Relaxed surfaces of HfSc2B4N (R-3m)

Miller indices refer to the conventional cell with roughly a = 3.1 Å, c = 28.9 Å. A slab's termination, or an adsorbate's site, needn't be the most stable one. Unless it was free, the lattice is the bulk crystal's, which may come from another functional.

A (01-18) slab (20 B, 5 Hf, 5 N and 10 Sc atoms), relaxed in r2SCAN:
40
Lattice="3.1413 0 0 0 12.0842 0 0 0 24.4989" pbc="T T F"
B 1.571 0.443 7.747
B 0 4.78 7.7
Sc 1.571 6.792 7.845
Hf 0 2.261 7.892
N 0 8.387 7.863
Sc 1.571 9.88 7.959
B 1.571 4.208 8.112
B 0 11.939 8.321
B 1.571 3.102 9.667
B 0 10.818 9.772
N 1.571 6.693 10.037
Hf 1.571 0.636 10.125
Sc 0 5.15 10.053
Sc 0 8.263 10.115
B 0 2.551 10.354
B 1.571 10.225 10.451
B 0 1.522 11.878
B 1.571 9.179 11.932
Sc 1.571 3.497 12.195
N 0 5.061 12.249
Hf 0 11.103 12.249
Sc 1.571 6.626 12.304
B 1.571 0.943 12.567
B 0 8.6 12.621
B 1.571 11.981 14.048
B 0 7.572 14.145
Sc 0 1.859 14.384
Sc 0 4.973 14.446
Hf 1.571 9.486 14.374
N 1.571 3.43 14.461
B 0 11.389 14.727
B 1.571 7.021 14.832
B 0 10.267 16.177
B 1.571 5.914 16.387
Sc 1.571 0.242 16.54
N 0 1.736 16.635
Hf 0 7.861 16.607
Sc 1.571 3.331 16.654
B 0 5.342 16.798
B 1.571 9.68 16.752

A (0 1 -1 11) slab (24 B, 6 Hf, 6 N and 12 Sc atoms), relaxed in r2SCAN with the first 18 atoms held:
48
Lattice="3.1413 0 0 1.5706 13.8888 0 0 0 26.2913" pbc="T T F"
Sc 3.141 5.761 11.219
B 3.141 8.351 11.286
B 1.571 7.671 11.888
Hf 1.571 10.194 11.885
B 1.571 12.716 11.882
Sc 1.571 0.737 12.55
B 3.141 12.036 12.483
N 3.141 2.272 12.831
Sc 1.571 3.807 13.112
B 1.571 6.397 13.179
B 3.141 5.717 13.781
Hf 3.141 8.24 13.778
B 3.141 10.762 13.775
B 1.571 10.082 14.376
Sc 1.571 12.672 14.443
N 1.571 0.318 14.724
Sc 3.141 1.854 15.005
B 3.141 4.443 15.072
B 3.141 12.34 7.709
Hf 3.141 0.184 8.082
B 1.571 11.68 8.19
B 3.141 2.698 8.297
B 1.571 2.089 8.607
Sc 1.571 4.682 8.749
N 3.141 6.213 9.031
Sc 1.571 7.713 9.341
B 1.571 10.281 9.38
B 1.571 0.74 9.976
B 3.141 9.626 9.985
Hf 3.141 12.11 10.027
B 3.141 0.099 10.567
Sc 3.141 2.698 10.671
N 1.571 4.228 10.908
Hf 1.571 6.295 15.62
B 1.571 3.787 15.678
B 1.571 8.812 15.681
B 3.141 8.117 16.266
Sc 3.141 10.677 16.295
N 1.571 12.256 16.733
Sc 3.141 13.817 16.913
B 1.571 2.484 17.047
B 3.141 1.863 17.39
B 3.141 6.786 17.512
Hf 3.141 4.36 17.571
B 1.571 6.12 17.992
Sc 1.571 8.677 18.148
N 3.141 10.221 18.547
Sc 1.571 11.607 18.738

A (01-15) slab (40 B, 10 Hf, 10 N and 20 Sc atoms), relaxed in r2SCAN:
80
Lattice="3.1413 0 0 0 21.3503 0 0 0 27.3142" pbc="T T F"
Hf 0 21.209 7.641
B 0 8.407 7.791
B 1.571 19.471 7.822
B 1.571 8.256 8.243
Sc 0 6.121 8.434
B 0 19.025 8.524
N 1.571 4.659 8.647
Sc 1.571 16.986 8.554
N 0 15.516 8.743
Sc 0 3.175 8.971
Sc 1.571 13.978 9.03
B 1.571 1.106 9.123
B 0 11.985 9.265
B 1.571 11.527 9.771
B 0 0.727 9.907
Hf 0 9.605 9.857
B 1.571 7.561 9.962
Hf 1.571 20.176 10.102
B 0 18.25 10.161
B 0 7.126 10.746
Sc 1.571 5.119 10.864
B 1.571 17.815 10.948
Sc 0 15.848 10.994
N 0 3.551 11.124
N 1.571 14.306 11.201
Sc 1.571 2.046 11.472
B 1.571 10.727 11.486
Sc 0 12.799 11.495
B 0 0.039 11.622
B 0 10.297 12.244
Hf 1.571 8.353 12.319
B 0 6.414 12.43
B 1.571 20.977 12.428
Hf 0 19.029 12.533
B 1.571 17.097 12.611
B 1.571 5.996 13.23
Sc 0 3.971 13.329
Sc 1.571 14.679 13.437
B 0 16.676 13.401
N 1.571 2.449 13.657
N 0 13.124 13.657
B 0 9.573 13.913
Sc 1.571 11.57 13.877
Sc 0 0.927 13.985
B 1.571 20.252 14.084
B 1.571 9.151 14.703
Hf 0 7.22 14.781
B 1.571 5.272 14.887
B 0 19.834 14.885
Hf 1.571 17.895 14.995
B 0 15.951 15.07
B 0 4.859 15.693
Sc 1.571 2.852 15.842
Sc 0 13.449 15.819
B 1.571 15.521 15.828
N 1.571 11.942 16.113
N 0 1.347 16.19
Sc 0 10.401 16.32
B 1.571 8.433 16.366
Sc 1.571 21.129 16.45
B 0 19.123 16.569
Hf 1.571 6.072 17.212
B 0 7.998 17.153
B 0 4.171 17.408
B 1.571 18.688 17.352
B 1.571 14.722 17.543
Hf 0 16.644 17.457
B 0 14.264 18.049
B 1.571 3.792 18.192
Sc 0 1.723 18.343
Sc 1.571 12.27 18.284
N 0 10.733 18.571
N 1.571 0.239 18.667
B 0 7.223 18.79
Sc 1.571 9.263 18.76
Sc 0 20.127 18.88
B 1.571 17.992 19.071
B 1.571 6.777 19.492
B 0 17.842 19.523
Hf 0 5.039 19.673

A (0001) slab (16 B, 4 Hf, 4 N and 8 Sc atoms), relaxed in r2SCAN with the first 20 atoms held:
32
Lattice="3.1413 0 0 0 5.4408 0 0 0 34.3289" pbc="T T F"
B 0 0 11.849
B 1.571 2.72 11.849
B 1.571 0.907 11.89
B 0 3.627 11.89
Hf 0 1.814 13.602
Hf 1.571 4.534 13.602
B 0 0 15.315
B 1.571 2.72 15.315
B 1.571 0.907 15.355
B 0 3.627 15.355
Sc 0 1.814 17.164
Sc 1.571 4.534 17.164
N 0 0 18.435
N 1.571 2.72 18.435
Sc 1.571 0.907 19.705
Sc 0 3.627 19.705
B 0 1.814 21.514
B 1.571 4.534 21.514
B 0 0 21.555
B 1.571 2.72 21.555
Sc 0 5.241 7.673
N 1.571 0.726 8.652
N 0 3.728 8.947
Sc 0 1.869 9.856
Sc 1.571 4.521 10.092
Hf 1.571 0.905 23.281
Hf 0 3.629 23.272
B 0 1.839 25.014
B 1.571 2.727 24.985
B 1.571 4.524 24.984
B 0 5.414 25.017
Sc 1.571 0.903 26.623
